Relaxed structures: Ag6PNbS8

In Ag6PNbS8, every Ag atom was replaced by Na, Cu or Au. Each began in the structure of Ag6PNbS8, and the atoms and the lattice relaxed within its symmetry.

Na6PNbS8 (P-4m2), relaxed in PBEsol (VASP):
{"group": "P-4m2", "cell": {"a": 9.653, "c": 6.826}, "sites": [["Na", "1a", 0, 0, 0], ["Na", "1b", 0.5, 0.5, 0], ["Na", "4i", 0.2525, 0.2525, 0.5], ["Nb", "1d", 0, 0, 0.5], ["P", "1c", 0.5, 0.5, 0.5], ["S", "4j", 0, 0.1928, 0.308], ["S", "4k", 0.3262, 0.5, 0.6747]]}

Na6PNbS8 (P-4m2), relaxed in r2SCAN (VASP):
{"group": "P-4m2", "cell": {"a": 9.666, "c": 6.828}, "sites": [["Na", "1a", 0, 0, 0], ["Na", "1b", 0.5, 0.5, 0], ["Na", "4i", 0.253, 0.253, 0.5], ["Nb", "1d", 0, 0, 0.5], ["P", "1c", 0.5, 0.5, 0.5], ["S", "4j", 0, 0.1931, 0.3078], ["S", "4k", 0.3269, 0.5, 0.6743]]}

Cu6PNbS8 (P-4m2), relaxed in PBEsol (VASP):
{"group": "P-4m2", "cell": {"a": 7.853, "c": 5.416}, "sites": [["Cu", "1a", 0, 0, 0], ["Cu", "1b", 0.5, 0.5, 0], ["Cu", "4i", 0.2391, 0.2391, 0.5], ["Nb", "1d", 0, 0, 0.5], ["P", "1c", 0.5, 0.5, 0.5], ["S", "4j", 0, 0.2409, 0.2539], ["S", "4k", 0.2806, 0.5, 0.7121]]}

Cu6PNbS8 (P-4m2), relaxed in r2SCAN (VASP):
{"group": "P-4m2", "cell": {"a": 7.929, "c": 5.495}, "sites": [["Cu", "1a", 0, 0, 0], ["Cu", "1b", 0.5, 0.5, 0], ["Cu", "4i", 0.238, 0.238, 0.5], ["Nb", "1d", 0, 0, 0.5], ["P", "1c", 0.5, 0.5, 0.5], ["S", "4j", 0, 0.239, 0.2559], ["S", "4k", 0.2842, 0.5, 0.7091]]}

Au6PNbS8 (P-4m2), unstable to distortion according to a learned potential, relaxed in PBEsol (VASP):
{"group": "P-4m2", "cell": {"a": 8.577, "c": 5.909}, "sites": [["Au", "1a", 0, 0, 0], ["Au", "1b", 0.5, 0.5, 0], ["Au", "4i", 0.233, 0.233, 0.5], ["Nb", "1d", 0, 0, 0.5], ["P", "1c", 0.5, 0.5, 0.5], ["S", "4j", 0, 0.2254, 0.2657], ["S", "4k", 0.297, 0.5, 0.6897]]}

Au6PNbS8 (P-4m2), unstable to distortion according to a learned potential, relaxed in r2SCAN (VASP):
{"group": "P-4m2", "cell": {"a": 8.663, "c": 6.038}, "sites": [["Au", "1a", 0, 0, 0], ["Au", "1b", 0.5, 0.5, 0], ["Au", "4i", 0.2314, 0.2314, 0.5], ["Nb", "1d", 0, 0, 0.5], ["P", "1c", 0.5, 0.5, 0.5], ["S", "4j", 0, 0.2232, 0.268], ["S", "4k", 0.3012, 0.5, 0.6877]]}

Au6PNbS8 (P-4m2), held on the lattice of Ag6PNbS8, relaxed in HSE06 (VASP):
{"group": "P-4m2", "cell": {"a": 8.864, "c": 6.283}, "sites": [["Au", "1a", 0, 0, 0], ["Au", "1b", 0.5, 0.5, 0], ["Au", "4i", 0.2309, 0.2309, 0.5], ["Nb", "1d", 0, 0, 0.5], ["P", "1c", 0.5, 0.5, 0.5], ["S", "4j", 0, 0.2144, 0.2782], ["S", "4k", 0.3083, 0.5, 0.683]]}

Au6PNbS8 (P-4m2), held on the lattice of Ag6PNbS8, relaxed in PBEsol (VASP):
{"group": "P-4m2", "cell": {"a": 8.645, "c": 6.053}, "sites": [["Au", "1a", 0, 0, 0], ["Au", "1b", 0.5, 0.5, 0], ["Au", "4i", 0.2323, 0.2323, 0.5], ["Nb", "1d", 0, 0, 0.5], ["P", "1c", 0.5, 0.5, 0.5], ["S", "4j", 0, 0.2222, 0.2695], ["S", "4k", 0.3006, 0.5, 0.6888]]}

Au6PNbS8 (P-4m2), held on the lattice of Ag6PNbS8, relaxed in r2SCAN (VASP):
{"group": "P-4m2", "cell": {"a": 8.786, "c": 6.205}, "sites": [["Au", "1a", 0, 0, 0], ["Au", "1b", 0.5, 0.5, 0], ["Au", "4i", 0.2302, 0.2302, 0.5], ["Nb", "1d", 0, 0, 0.5], ["P", "1c", 0.5, 0.5, 0.5], ["S", "4j", 0, 0.2187, 0.273], ["S", "4k", 0.3056, 0.5, 0.6856]]}
